Relaxed structures from a DFT study of an O vacancy near the interface of amorphous SiO2 on amorphous InGaZnO4

They can include metastable forms and reference structures, such as a clean host or a free molecule. Learned potentials proposed many of the starting structures, and made any amorphous part.

A reaction's end (Ga20HIn20O149Si35Zn20, charge +1), relaxed in r2SCAN:
245
Lattice="11 0 0 0 11 0 0 0 26.3236" pbc="T T T"
Si 9.426 10.068 0.049
O 6.607 4.478 0.121
O 4.879 10.279 0.065
O 9.961 0.539 0.238
O 7.744 9.957 0.203
O 7.024 1.777 0.321
O 4.659 2.744 0.269
O 1.546 7.515 0.533
Zn 9.042 2.099 0.575
Zn 0.359 5.875 0.583
Ga 6.402 0.125 0.779
O 2.192 2.678 0.821
O 2.234 10.522 0.863
In 5.454 5.967 1.058
O 9.45 6.04 1.074
O 6.723 7.553 1.129
O 10.089 9.082 1.183
In 8.695 7.68 1.953
Ga 0.919 8.732 1.961
O 8.98 3.213 2.14
In 1.891 1.066 2.221
O 0.876 4.829 2.244
Zn 2.655 4.034 2.332
O 6.065 10.796 2.522
O 4.248 5.292 2.575
Zn 4.595 9.421 2.732
Ga 10.566 3.644 2.904
O 2.679 8.485 2.86
O 5.947 2.817 3.108
O 10.881 7.529 3.128
O 0.735 10.298 3.146
O 0.373 2.043 3.287
O 3.503 10.966 3.369
Zn 7.81 2.465 3.452
O 3.065 2.578 3.542
O 8.123 8.582 3.719
Ga 5.504 4.462 3.785
Zn 3.593 7.015 3.792
O 6.931 5.623 3.891
Zn 7.369 10.308 3.942
Zn 0.635 5.952 4.035
In 5.024 1.215 4.057
O 5.096 8.188 4.228
Ga 2.223 9.894 4.194
O 8.533 0.841 4.261
O 10.247 4.516 4.546
In 10.627 0.633 4.671
O 2.388 6.001 4.825
Zn 6.787 7.399 4.881
In 9.897 8.228 4.857
Ga 2.548 2.214 5.277
O 6.093 10.861 5.312
O 1.738 0.565 5.423
O 4.728 4.576 5.442
In 8.287 4.935 5.435
O 7.218 3.124 5.539
O 2.65 8.995 5.71
O 8.55 6.951 5.849
O 10.629 9.854 5.794
O 4.263 1.909 5.96
Zn 4.976 9.29 5.997
O 0.178 6.973 6.071
O 10.104 1.858 6.335
O 1.829 3.57 6.336
Ga 3.116 4.999 6.273
In 7.93 1.273 6.401
Zn 10.827 3.66 6.37
Ga 1.826 7.588 6.579
Ga 5.579 3.495 6.752
O 6.191 7.939 6.938
O 9.418 4.773 7.297
In 1.982 10.504 7.292
O 2.975 6.421 7.402
O 8.177 10.478 7.406
Ga 9.986 6.604 7.512
O 6.127 1.825 7.637
O 6.602 4.906 7.61
O 4.205 10.137 7.603
Ga 4.504 0.95 7.715
Zn 10.037 9.838 7.671
O 3.987 3.943 7.909
Ga 7.502 8.832 7.881
O 2.732 1.293 8.191
O 1.521 8.628 8.185
O 9.206 8.116 8.253
Zn 10.351 1.669 8.394
Zn 5.67 6.601 8.374
O 0.309 0.007 8.498
O 8.479 2.229 8.458
Ga 2.376 3.061 8.46
Ga 7.938 4.034 8.622
O 0.536 3.255 8.771
O 0.36 6.146 8.757
Ga 6.796 1.483 9.438
In 2.275 6.96 9.409
O 4.336 7.625 9.473
O 6.842 9.11 9.593
O 5.012 0.712 9.702
Ga 10.759 4.684 9.675
In 4.753 9.6 9.784
O 6.607 3.318 9.926
Zn 4.819 4.108 9.864
O 8.928 4.928 9.923
Zn 0.904 9.667 10.029
O 3.116 3.043 10.248
O 6.27 6.112 10.404
O 3.463 5.562 10.578
O 2.825 10.126 10.741
O 7.658 0.707 10.855
In 8.342 9.643 10.932
O 10.289 10.351 10.87
In 3.119 1.134 10.986
O 1.375 8.008 11.079
Ga 7.911 5.861 11.222
O 0.527 4.992 11.324
Ga 4.768 6.732 11.314
O 9.754 2.537 11.412
Zn 2.347 4.269 11.537
O 8.945 7.321 11.656
Ga 10.558 0.918 11.844
In 7.729 2.656 11.842
O 1.257 1.625 11.966
O 4.767 8.518 12.011
O 5.691 2.513 12.334
In 0.133 6.924 12.352
Zn 10.559 3.853 12.611
O 7.593 4.653 12.578
In 2.695 8.943 12.731
O 7.581 9.496 12.861
O 3.588 1.113 13.056
O 4.57 5.731 13.053
O 9.912 0.078 13.424
O 2.19 6.88 13.378
Si 5.095 1.541 13.525
O 2.453 4.181 13.462
Ga 5.758 9.202 13.52
O 5.92 0.142 13.648
O 10.222 5.517 13.632
Zn 8.511 7.901 13.556
O 10.406 8.412 13.687
O 1.365 10.188 13.733
Zn 7.897 0.211 13.816
In 5.948 4.229 13.899
Si 3.121 5.638 13.883
In 1.893 2.042 14
O 8.208 2.124 14.023
O 10.85 2.704 14.136
Si 10.835 9.907 14.138
O 6.624 7.731 14.365
O 4.076 9.21 14.49
O 5.087 2.539 14.769
Si 9.464 2.574 14.982
Si 9.766 5.48 15.185
O 8.656 6.673 15.397
O 9.101 4.055 15.544
O 6.374 5.293 15.54
O 3.457 5.663 15.463
Si 7 6.734 15.606
O 10.395 10.046 15.707
O 2.079 2.022 15.981
O 0.06 5.727 16.106
Si 4.052 9.683 16.062
O 9.727 1.57 16.216
O 5.391 10.567 16.255
O 7.907 10.777 16.397
O 2.749 10.524 16.478
Si 9.512 0.024 16.637
O 4.418 3.732 17.024
Si 3.625 5.114 16.984
O 6.651 7.432 17.016
Si 2.467 0.999 17.136
O 4.203 8.445 17.075
Si 6.526 0.173 17.207
O 6.321 1.769 17.362
O 2.127 4.942 17.589
Si 0.62 5.516 17.596
Si 4.976 2.522 17.906
Si 5.261 7.5 17.851
O 3.793 1.419 17.991
O 4.481 6.099 17.951
O 1.276 0.89 18.227
O 9.896 10.778 18.176
O 0.61 6.982 18.285
O 10.649 4.527 18.433
O 6.515 10.513 18.688
Si 10.913 0.703 19.046
O 10.105 2.083 19.287
O 5.734 8.07 19.3
O 5.384 3.106 19.371
O 2.631 8.141 19.57
Si 10.405 3.596 19.723
Si 1.208 7.375 19.716
Si 5.907 9.593 19.863
O 4.394 9.993 20.309
O 0.229 0.02 20.467
O 3.165 3.975 20.466
O 0.203 8.376 20.492
Si 4.755 3.863 20.633
O 9.201 4.201 20.643
O 1.443 6.041 20.594
O 0.699 3.532 20.68
O 5.275 5.391 20.824
Si 3.357 8.871 20.828
Si 1.828 4.571 21.115
O 6.79 9.716 21.206
Si 0.623 9.715 21.314
O 4.053 7.698 21.721
O 2.205 9.635 21.667
O 5.086 3.035 21.984
Si 5.026 6.447 22.021
Si 8.872 3.962 22.202
O 7.704 2.865 22.316
O 6.485 7.018 22.366
O 1.973 4.685 22.727
O 10.86 9.751 22.72
Si 6.795 10.309 22.727
O 6.122 0.78 22.766
Si 6.266 2.371 22.845
O 8.933 7.937 22.869
O 10.194 3.506 23.016
O 8.405 5.326 22.977
O 8.366 10.513 23.11
Si 7.824 6.823 23.196
O 4.411 5.618 23.304
Si 9.472 9.38 23.403
O 6.08 9.36 23.804
Si 2.973 5.135 23.897
O 6.096 2.875 24.384
Si 10.502 3.59 24.605
O 2.386 6.428 24.699
O 7.484 6.854 24.809
O 3.079 3.832 24.886
H 0.515 2.59 24.954
O 9.742 9.294 24.989
O 2.887 9.148 25.132
O 3.181 1.025 25.25
O 10.783 5.088 25.19
O 9.046 3.283 25.349
In 6.213 8.495 25.608
Si 2.758 7.623 25.732
In 8.534 5.286 25.761
Si 3.2 2.548 25.88
Si 6.133 2.974 25.977
Si 3.27 10.525 25.95
O 4.309 7.303 26.237

A reaction's end (Ga20HIn20O149Si35Zn20, charge +1), relaxed in r2SCAN:
245
Lattice="11 0 0 0 11 0 0 0 26.3236" pbc="T T T"
O 7.612 10.009 0.137
Si 9.312 10.067 0.074
O 9.806 0.547 0.297
O 6.778 1.916 0.365
O 4.649 3.798 0.521
O 1.568 7.54 0.538
Ga 6.244 0.191 0.685
Zn 8.903 2.114 0.704
O 2.054 2.621 0.674
Zn 0.501 5.837 0.666
O 2.111 10.551 0.803
In 5.432 5.828 0.935
O 9.587 6.03 1
O 6.716 7.448 1.121
O 9.975 9.066 1.19
Zn 2.926 3.964 2.042
In 8.678 7.556 1.957
Ga 0.882 8.737 1.957
In 1.885 1.065 2.21
O 8.995 3.261 2.224
O 1.041 4.778 2.267
O 6.016 10.774 2.436
O 4.287 5.429 2.656
Zn 4.585 9.403 2.757
Ga 10.643 3.658 2.903
O 2.668 8.493 2.853
O 5.959 2.864 3.131
O 10.893 7.495 3.107
O 0.71 10.283 3.132
O 0.384 2.032 3.287
O 3.488 10.964 3.337
O 3.086 2.564 3.424
Zn 7.819 2.523 3.534
Zn 3.624 7.012 3.748
O 8.132 8.564 3.688
Ga 5.533 4.529 3.788
Zn 7.369 10.305 3.844
O 6.996 5.643 3.913
In 5.021 1.226 4.006
Zn 0.728 5.944 4.014
O 8.525 0.832 4.232
Ga 2.21 9.897 4.178
O 5.107 8.216 4.256
O 10.312 4.55 4.536
In 10.612 0.638 4.662
In 9.912 8.222 4.836
O 2.402 6.156 4.94
Zn 6.802 7.418 4.89
Ga 2.546 2.239 5.184
O 6.117 10.881 5.25
O 1.731 0.59 5.382
O 4.739 4.598 5.444
In 8.346 4.959 5.43
O 7.258 3.147 5.547
O 2.636 9.033 5.71
O 10.605 9.866 5.781
O 4.251 1.92 5.904
O 8.56 6.981 5.87
Zn 4.996 9.316 5.98
O 0.175 7.007 6.095
O 10.084 1.877 6.313
O 1.841 3.591 6.257
Ga 3.137 5.005 6.297
In 7.909 1.249 6.372
Zn 10.848 3.669 6.372
Ga 1.876 7.554 6.529
Ga 5.595 3.507 6.733
O 6.185 7.941 6.94
O 9.427 4.787 7.302
In 1.967 10.504 7.258
O 3.004 6.415 7.449
O 8.157 10.48 7.419
Ga 9.997 6.63 7.523
O 6.115 1.831 7.605
O 6.587 4.91 7.626
O 4.219 10.152 7.577
Ga 4.486 0.969 7.674
Zn 10.025 9.837 7.658
O 3.98 3.923 7.899
Ga 7.498 8.822 7.882
O 2.72 1.29 8.163
O 1.538 8.629 8.173
O 9.203 8.129 8.287
Zn 10.336 1.669 8.361
O 8.465 2.225 8.447
Zn 5.636 6.604 8.364
O 0.299 0.013 8.474
Ga 2.374 3.051 8.461
Ga 7.933 4.032 8.613
O 0.533 3.267 8.731
O 0.352 6.154 8.778
Ga 6.789 1.475 9.415
In 2.265 6.974 9.409
O 4.333 7.63 9.49
O 6.826 9.1 9.59
O 5.002 0.723 9.68
Ga 10.751 4.681 9.671
In 4.741 9.612 9.748
O 6.597 3.306 9.921
Zn 4.814 4.114 9.858
O 8.918 4.911 9.927
Zn 0.903 9.659 9.996
O 3.104 3.04 10.247
O 6.25 6.092 10.42
O 3.453 5.561 10.584
O 2.821 10.125 10.73
O 7.644 0.699 10.845
In 8.339 9.633 10.905
O 10.286 10.342 10.851
In 3.12 1.131 10.987
O 1.359 8.009 11.088
Ga 7.898 5.845 11.222
O 0.506 4.977 11.332
Ga 4.753 6.732 11.32
O 9.742 2.529 11.413
Zn 2.334 4.272 11.537
O 8.939 7.296 11.666
Ga 10.55 0.907 11.825
In 7.712 2.652 11.822
O 1.248 1.614 11.961
O 4.743 8.506 12.026
O 5.679 2.51 12.345
In 0.115 6.912 12.356
Zn 10.533 3.848 12.62
O 7.589 4.64 12.586
In 2.676 8.934 12.719
O 7.557 9.477 12.827
O 3.575 1.11 13.062
O 4.544 5.727 13.082
O 9.902 0.064 13.406
O 2.163 6.872 13.386
Si 5.082 1.535 13.535
O 2.431 4.172 13.464
Ga 5.737 9.197 13.515
O 5.906 0.133 13.65
Zn 8.49 7.895 13.553
Zn 7.887 0.198 13.739
O 10.228 5.507 13.67
O 10.383 8.4 13.694
O 1.351 10.173 13.733
In 5.932 4.221 13.894
Si 3.089 5.63 13.898
In 1.871 2.04 13.99
O 8.186 2.096 14.009
O 10.825 2.692 14.143
Si 10.819 9.897 14.131
O 6.619 7.752 14.391
O 4.058 9.208 14.492
O 5.074 2.532 14.782
Si 9.432 2.55 14.974
Si 9.725 5.45 15.206
O 8.625 6.65 15.417
O 9.039 4.026 15.531
O 6.321 5.3 15.537
O 3.371 5.656 15.493
Si 6.97 6.731 15.618
O 10.38 10.043 15.701
O 2.067 2.032 15.973
Si 4.033 9.687 16.057
O 9.699 1.56 16.223
O 10.982 5.652 16.187
O 5.373 10.568 16.263
O 7.894 10.755 16.43
O 2.728 10.529 16.47
Si 9.498 0.012 16.64
O 4.382 3.751 17.05
Si 3.556 5.115 17.012
O 6.613 7.407 17.04
Si 2.456 1.004 17.121
O 4.176 8.456 17.081
Si 6.511 0.18 17.204
O 6.31 1.78 17.34
O 2.065 4.907 17.651
Si 0.554 5.49 17.673
Si 4.962 2.521 17.886
Si 5.219 7.505 17.861
O 3.786 1.415 17.977
O 4.405 6.119 17.974
O 1.274 0.906 18.224
O 9.906 10.76 18.176
O 0.586 6.994 18.292
O 10.568 4.565 18.592
O 6.49 10.55 18.701
Si 10.925 0.674 19.047
O 10.106 2.045 19.328
O 5.705 8.101 19.306
O 5.378 3.076 19.367
O 2.642 8.15 19.59
Si 1.223 7.374 19.708
Si 10.362 3.543 19.827
Si 5.878 9.629 19.866
O 4.364 10.025 20.316
O 1.514 5.997 20.496
O 0.278 10.969 20.453
Si 4.789 3.831 20.639
O 3.184 3.872 20.586
O 0.229 8.326 20.558
O 0.697 3.504 20.729
O 5.255 5.381 20.769
Si 3.379 8.867 20.848
O 9.166 3.991 20.863
Si 1.832 4.553 21.093
O 6.737 9.775 21.226
Si 0.647 9.688 21.347
O 4.154 7.711 21.717
O 2.225 9.584 21.725
O 5.217 3.044 21.988
Si 5.093 6.427 21.984
O 6.599 6.829 22.369
Si 8.984 3.86 22.463
O 1.881 4.814 22.701
O 10.874 9.79 22.747
O 8.975 7.967 22.818
Si 6.782 10.311 22.767
O 6.121 0.791 22.948
O 7.717 2.933 22.86
Si 6.208 2.385 23.054
O 8.365 10.533 23.081
O 10.357 3.345 23.166
O 8.681 5.333 23.161
O 4.407 5.591 23.25
Si 7.94 6.812 23.23
Si 9.472 9.41 23.404
Si 2.938 5.226 23.808
O 6.114 9.271 23.789
O 5.606 2.875 24.533
H 4.03 3.342 24.58
O 3.078 3.682 24.634
Si 10.844 3.455 24.73
O 2.448 6.424 24.744
O 7.629 6.902 24.826
O 2.696 1 25.008
O 9.682 9.332 24.997
O 2.803 9.16 25.082
O 0.129 4.989 25.219
Si 1.965 2.424 25.396
O 9.428 3.189 25.52
In 8.793 5.246 25.642
In 6.278 8.436 25.618
Si 2.781 7.671 25.752
Si 3.088 10.595 25.842
Si 5.979 3.228 26.113
O 6.917 4.554 26.24
O 4.337 7.38 26.233
O 4.702 10.558 26.204

A reaction's end (Ga20HIn20O149Si35Zn20, charge +1), relaxed in HSE06:
245
Lattice="11 0 0 0 11 0 0 0 26.3236" pbc="T T T"
Si 9.427 10.056 0.038
O 6.59 4.472 0.11
O 9.955 0.526 0.213
O 4.657 2.733 0.243
O 7.75 9.94 0.21
O 7.014 1.771 0.327
Zn 9.038 2.091 0.541
O 1.548 7.52 0.542
Zn 0.343 5.88 0.583
Ga 6.399 0.11 0.765
O 2.204 2.66 0.816
O 2.312 10.547 0.876
In 5.433 5.955 1.036
O 9.432 6.055 1.07
O 6.721 7.518 1.085
O 10.09 9.075 1.175
In 8.673 7.699 1.917
Ga 0.914 8.711 1.985
O 8.996 3.185 2.128
In 1.908 1.057 2.229
O 0.87 4.809 2.238
Zn 2.656 4.016 2.324
O 6.043 10.776 2.503
O 4.258 5.277 2.566
Zn 4.574 9.421 2.77
Ga 10.572 3.619 2.9
O 2.673 8.482 2.88
O 5.934 2.793 3.143
O 10.884 7.517 3.133
O 0.744 10.293 3.128
O 0.369 2.015 3.275
Zn 7.804 2.458 3.425
O 3.494 10.961 3.417
O 3.043 2.563 3.547
O 8.121 8.581 3.683
Ga 5.489 4.445 3.795
Zn 3.578 7.012 3.814
O 6.92 5.587 3.896
Zn 7.368 10.312 3.92
Zn 0.632 5.932 4.029
In 5.019 1.197 4.078
Ga 2.199 9.892 4.213
O 8.522 0.848 4.262
O 5.089 8.174 4.25
O 10.242 4.495 4.537
In 10.611 0.631 4.663
O 2.377 5.988 4.838
Zn 6.787 7.38 4.849
In 9.876 8.198 4.839
Ga 2.536 2.19 5.282
O 6.095 10.849 5.301
O 1.709 0.549 5.436
In 8.296 4.927 5.419
O 4.71 4.557 5.451
O 7.217 3.135 5.566
O 2.61 8.987 5.726
O 10.579 9.844 5.739
O 8.525 6.937 5.804
O 4.248 1.886 5.957
Zn 5.001 9.284 6.016
O 0.159 6.978 6.082
O 10.091 1.849 6.329
O 1.819 3.553 6.327
Ga 3.098 4.98 6.283
In 7.928 1.284 6.402
Zn 10.818 3.65 6.372
Ga 1.808 7.577 6.598
Ga 5.58 3.503 6.762
O 6.204 7.95 6.973
O 9.407 4.786 7.288
In 1.98 10.491 7.304
O 2.938 6.396 7.416
O 8.172 10.496 7.406
Ga 9.992 6.597 7.527
O 6.11 1.827 7.636
O 6.58 4.899 7.644
Zn 10.03 9.836 7.622
O 4.198 10.138 7.605
Ga 4.49 0.95 7.711
O 3.965 3.916 7.912
Ga 7.505 8.857 7.897
O 2.72 1.279 8.175
O 9.201 8.115 8.22
O 1.529 8.621 8.204
Zn 10.341 1.657 8.392
Zn 5.701 6.618 8.405
O 8.464 2.235 8.452
Ga 2.363 3.035 8.472
O 0.295 10.984 8.486
Ga 7.928 4.032 8.626
O 0.528 3.252 8.77
O 0.356 6.146 8.776
Ga 6.771 1.5 9.434
In 2.281 6.958 9.421
O 4.334 7.631 9.492
O 6.846 9.145 9.606
O 4.999 0.708 9.699
Ga 10.763 4.679 9.684
In 4.742 9.604 9.773
O 6.597 3.322 9.935
Zn 4.798 4.081 9.851
O 8.932 4.905 9.925
Zn 0.894 9.652 10.046
O 3.097 3.013 10.259
O 6.298 6.15 10.421
O 3.485 5.553 10.574
O 7.648 0.736 10.839
O 2.835 10.124 10.761
In 8.325 9.713 10.94
O 10.283 10.364 10.886
In 3.127 1.122 11.032
O 1.381 7.988 11.096
Ga 7.929 5.845 11.229
O 0.53 4.977 11.333
Ga 4.782 6.727 11.32
O 9.766 2.508 11.453
Zn 2.357 4.277 11.539
O 8.978 7.277 11.681
Ga 10.58 0.903 11.898
In 7.745 2.642 11.852
O 1.278 1.597 12.018
O 4.762 8.499 12.039
O 5.721 2.494 12.347
In 0.132 6.909 12.365
Zn 10.57 3.837 12.633
O 7.597 4.63 12.572
In 2.706 8.909 12.748
O 7.584 9.498 12.853
O 3.612 1.135 13.085
O 4.585 5.713 13.056
O 2.21 6.859 13.383
O 9.931 0.043 13.458
Si 5.127 1.54 13.544
O 2.476 4.172 13.466
Zn 8.522 7.899 13.545
Ga 5.768 9.193 13.53
O 5.936 0.135 13.674
O 10.248 5.496 13.656
O 10.415 8.385 13.711
O 1.379 10.13 13.751
Zn 7.912 0.193 13.875
In 5.972 4.23 13.901
Si 3.142 5.625 13.89
In 1.924 2.067 14.029
O 8.245 2.106 14.036
O 10.877 2.688 14.159
Si 10.853 9.872 14.166
O 6.665 7.745 14.391
O 4.099 9.204 14.508
O 5.134 2.547 14.775
Si 9.492 2.556 14.999
Si 9.788 5.462 15.204
O 8.681 6.65 15.414
O 6.392 5.3 15.527
O 3.476 5.642 15.467
O 9.131 4.035 15.564
Si 7.034 6.729 15.617
O 10.409 10.018 15.733
O 2.101 1.984 16
O 0.078 5.718 16.122
Si 4.08 9.668 16.078
O 9.754 1.547 16.228
O 5.413 10.558 16.277
O 7.925 10.779 16.413
O 2.779 10.499 16.507
Si 9.533 0.008 16.656
O 4.426 3.717 17.04
Si 3.647 5.105 16.99
O 6.687 7.41 17.033
O 4.242 8.426 17.079
Si 6.543 0.166 17.227
Si 2.488 0.971 17.157
O 6.33 1.758 17.39
O 2.15 4.951 17.596
Si 0.641 5.513 17.608
Si 4.984 2.51 17.924
O 4.51 6.085 17.948
Si 5.294 7.482 17.856
O 3.807 1.406 18.011
O 1.299 0.853 18.246
O 9.913 10.764 18.193
O 0.62 6.975 18.299
O 10.679 4.514 18.439
O 6.539 10.499 18.699
Si 10.935 0.682 19.059
O 10.139 2.069 19.286
O 5.759 8.056 19.303
O 5.382 3.098 19.388
O 2.64 8.137 19.577
Si 10.421 3.582 19.722
Si 1.223 7.368 19.726
Si 5.929 9.575 19.866
O 4.418 9.973 20.314
O 0.238 0.005 20.484
O 3.161 3.95 20.494
O 0.223 8.365 20.507
O 9.201 4.176 20.62
O 1.464 6.032 20.595
O 0.698 3.533 20.699
Si 4.751 3.844 20.651
O 5.263 5.372 20.841
Si 3.372 8.863 20.83
Si 1.83 4.565 21.129
O 6.817 9.703 21.201
Si 0.643 9.703 21.326
O 4.055 7.686 21.722
O 2.226 9.634 21.667
O 5.086 3.011 21.994
Si 5.022 6.436 22.028
Si 8.87 3.957 22.179
O 7.701 2.867 22.299
O 6.479 7.004 22.366
O 1.964 4.696 22.738
O 10.888 9.725 22.734
Si 6.829 10.3 22.716
O 6.148 0.765 22.756
Si 6.277 2.354 22.839
O 8.415 5.332 22.925
O 8.932 7.936 22.855
O 10.182 3.503 23.009
O 8.4 10.513 23.085
Si 7.831 6.816 23.175
O 4.399 5.62 23.314
Si 9.486 9.368 23.394
O 6.133 9.347 23.795
Si 2.964 5.14 23.906
O 6.117 2.851 24.378
Si 10.482 3.605 24.595
O 2.382 6.429 24.713
O 7.497 6.834 24.787
O 3.066 3.834 24.888
H 0.492 2.607 24.955
O 9.73 9.278 24.982
O 2.878 9.152 25.135
O 3.176 1.027 25.22
O 10.755 5.099 25.184
O 9.03 3.302 25.34
In 6.222 8.482 25.588
Si 2.753 7.631 25.738
In 8.523 5.29 25.77
Si 3.195 2.54 25.866
Si 3.292 10.534 25.93
Si 6.133 2.964 25.966
O 4.303 7.306 26.236
O 4.906 10.285 26.318

A reaction's end (Ga20HIn20O149Si35Zn20, charge +1), relaxed in HSE06:
245
Lattice="11 0 0 0 11 0 0 0 26.3236" pbc="T T T"
O 7.572 9.994 0.143
Si 9.274 10.052 0.094
O 9.747 0.522 0.381
O 6.707 1.932 0.446
Zn 0.442 5.866 0.543
O 1.541 7.553 0.534
Zn 8.83 2.116 0.642
O 1.805 2.552 0.575
O 4.583 3.769 0.567
Ga 6.202 0.19 0.666
O 2.109 10.583 0.804
In 5.379 5.838 0.868
H 1.35 3.374 0.978
O 9.538 6.012 0.996
O 6.665 7.449 1.096
O 9.932 9.027 1.198
O 1.072 4.523 1.925
In 8.61 7.537 1.914
Ga 0.875 8.686 1.971
Zn 3.158 3.968 2.113
In 1.858 1.004 2.238
O 9.015 3.236 2.205
O 5.996 10.763 2.43
O 4.39 5.458 2.684
Zn 4.581 9.392 2.765
Ga 10.664 3.641 2.854
O 2.683 8.476 2.863
O 10.926 7.445 3.129
O 0.707 10.233 3.138
O 5.956 2.86 3.193
O 0.383 2.008 3.288
O 3.061 2.519 3.384
O 3.481 10.946 3.376
Zn 7.83 2.507 3.498
O 8.132 8.552 3.663
Ga 5.611 4.545 3.83
Zn 3.647 7.017 3.778
Zn 7.378 10.31 3.811
O 7.062 5.647 3.947
In 5.031 1.196 4.009
O 8.528 0.835 4.239
Zn 0.678 5.993 4.223
Ga 2.207 9.862 4.184
O 5.126 8.221 4.289
O 10.372 4.534 4.489
In 10.606 0.646 4.67
In 9.908 8.245 4.79
O 2.442 6.087 4.915
Zn 6.833 7.417 4.909
Ga 2.547 2.212 5.17
O 6.152 10.888 5.248
O 1.71 0.577 5.382
In 8.421 4.951 5.412
O 4.772 4.597 5.465
O 7.298 3.179 5.567
O 2.612 9.027 5.729
O 10.559 9.871 5.755
O 4.242 1.891 5.872
O 8.626 6.97 5.851
Zn 5.049 9.329 5.993
O 0.211 7.033 6.076
O 1.86 3.579 6.224
O 10.082 1.873 6.32
Ga 3.153 4.987 6.304
In 7.913 1.265 6.363
Zn 10.883 3.641 6.416
Ga 1.885 7.579 6.597
Ga 5.643 3.546 6.755
O 6.242 7.96 6.967
O 9.467 4.802 7.282
In 1.977 10.516 7.263
O 2.979 6.392 7.46
Ga 10.004 6.65 7.496
O 8.162 10.529 7.451
Ga 4.491 0.986 7.645
O 6.113 1.859 7.59
Zn 10.029 9.861 7.638
O 4.232 10.166 7.565
O 6.604 4.927 7.67
O 3.98 3.908 7.898
Ga 7.524 8.87 7.915
O 2.728 1.293 8.131
O 1.577 8.648 8.204
O 9.222 8.148 8.258
Zn 10.331 1.667 8.381
O 8.463 2.244 8.448
Zn 5.711 6.644 8.422
O 0.309 0.012 8.473
Ga 2.388 3.035 8.479
Ga 7.939 4.036 8.636
O 0.547 3.288 8.711
O 0.364 6.189 8.765
Ga 6.779 1.499 9.407
In 2.289 6.981 9.434
O 4.346 7.65 9.506
O 6.839 9.133 9.614
O 5.005 0.732 9.658
Ga 10.775 4.714 9.653
In 4.739 9.633 9.73
O 6.599 3.317 9.931
Zn 4.81 4.096 9.857
O 8.943 4.914 9.921
Zn 0.913 9.665 10.031
O 3.101 3.019 10.26
O 6.293 6.143 10.44
O 3.492 5.561 10.58
O 7.64 0.729 10.825
O 2.85 10.138 10.751
In 8.328 9.709 10.936
O 10.287 10.365 10.867
In 3.144 1.13 11.044
O 1.383 8.002 11.109
Ga 7.931 5.838 11.235
O 0.526 4.98 11.318
Ga 4.781 6.736 11.338
O 9.759 2.502 11.444
Zn 2.356 4.289 11.541
O 8.977 7.268 11.694
In 7.734 2.628 11.845
Ga 10.581 0.899 11.887
O 1.278 1.597 12.012
O 4.747 8.491 12.066
O 5.709 2.489 12.352
In 0.129 6.909 12.372
Zn 10.557 3.839 12.619
O 7.597 4.617 12.573
In 2.7 8.909 12.759
O 7.573 9.487 12.844
O 3.605 1.137 13.099
O 4.569 5.71 13.082
O 9.926 0.035 13.443
O 2.195 6.855 13.393
O 2.46 4.17 13.467
Ga 5.754 9.193 13.542
Si 5.122 1.539 13.557
Zn 8.51 7.895 13.556
O 5.928 0.131 13.679
O 10.249 5.491 13.666
O 10.404 8.381 13.718
Zn 7.906 0.179 13.847
O 1.368 10.128 13.759
In 5.968 4.228 13.903
Si 3.122 5.62 13.909
In 1.908 2.07 14.028
O 8.23 2.085 14.021
O 10.858 2.685 14.149
Si 10.841 9.869 14.168
O 6.657 7.765 14.42
O 4.086 9.213 14.521
O 5.135 2.548 14.787
Si 9.472 2.542 14.986
Si 9.759 5.443 15.206
O 8.658 6.637 15.418
O 9.084 4.018 15.539
O 6.359 5.308 15.53
O 3.417 5.635 15.496
Si 7.011 6.73 15.635
O 10.378 10.019 15.73
O 2.093 1.995 15.998
Si 4.066 9.682 16.089
O 9.737 1.544 16.222
O 0.026 5.665 16.16
O 5.394 10.579 16.29
O 2.758 10.507 16.513
O 7.905 10.782 16.452
Si 9.514 0.008 16.666
Si 3.586 5.113 17.025
O 4.384 3.733 17.076
O 6.662 7.391 17.061
O 4.23 8.442 17.09
Si 6.52 0.185 17.248
Si 2.475 0.982 17.158
O 6.311 1.779 17.401
O 2.088 4.951 17.643
Si 0.575 5.519 17.657
Si 4.96 2.521 17.942
Si 5.266 7.489 17.877
O 3.792 1.408 18.017
O 4.453 6.106 17.971
O 1.286 0.877 18.247
O 9.916 10.764 18.199
O 0.576 7.026 18.263
O 10.586 4.577 18.541
O 6.495 10.528 18.726
Si 10.93 0.689 19.067
O 10.119 2.069 19.289
O 5.733 8.08 19.32
O 5.358 3.086 19.415
O 2.618 8.149 19.593
Si 1.186 7.401 19.694
Si 10.356 3.572 19.785
Si 5.882 9.603 19.889
O 4.365 9.984 20.332
O 0.256 0.011 20.489
O 3.137 3.934 20.518
O 1.424 6.022 20.48
O 0.195 8.375 20.518
O 0.664 3.534 20.716
Si 4.729 3.828 20.68
O 9.126 4.036 20.759
O 5.24 5.357 20.859
Si 3.354 8.848 20.86
Si 1.795 4.591 21.082
O 6.743 9.753 21.239
Si 0.623 9.706 21.348
O 4.091 7.682 21.734
O 2.2 9.591 21.716
O 5.061 3.002 22.024
Si 5.024 6.406 22.063
Si 8.887 3.879 22.348
O 6.515 6.878 22.433
O 7.614 2.954 22.67
O 1.876 4.845 22.672
O 10.85 9.771 22.749
O 8.93 7.974 22.836
Si 6.769 10.323 22.766
O 6.094 0.788 22.895
Si 6.142 2.383 23.032
O 10.236 3.335 23.069
O 8.597 5.335 23.068
O 8.349 10.542 23.092
Si 7.897 6.808 23.217
O 4.348 5.594 23.329
Si 9.446 9.412 23.411
O 6.095 9.311 23.81
Si 2.874 5.165 23.877
O 5.723 2.828 24.543
Si 10.724 3.438 24.621
O 2.369 6.455 24.729
O 2.84 3.78 24.758
O 7.621 6.87 24.825
O 2.619 1.033 24.993
O 9.657 9.352 25.007
O 10.941 4.983 25.142
O 2.759 9.194 25.085
Si 1.906 2.502 25.206
O 9.315 3.151 25.43
In 8.723 5.205 25.642
In 6.277 8.417 25.583
Si 2.74 7.689 25.715
Si 3.047 10.644 25.816
Si 5.902 3.209 26.099
O 4.298 7.393 26.202
O 4.651 10.623 26.188
O 6.831 4.553 26.272
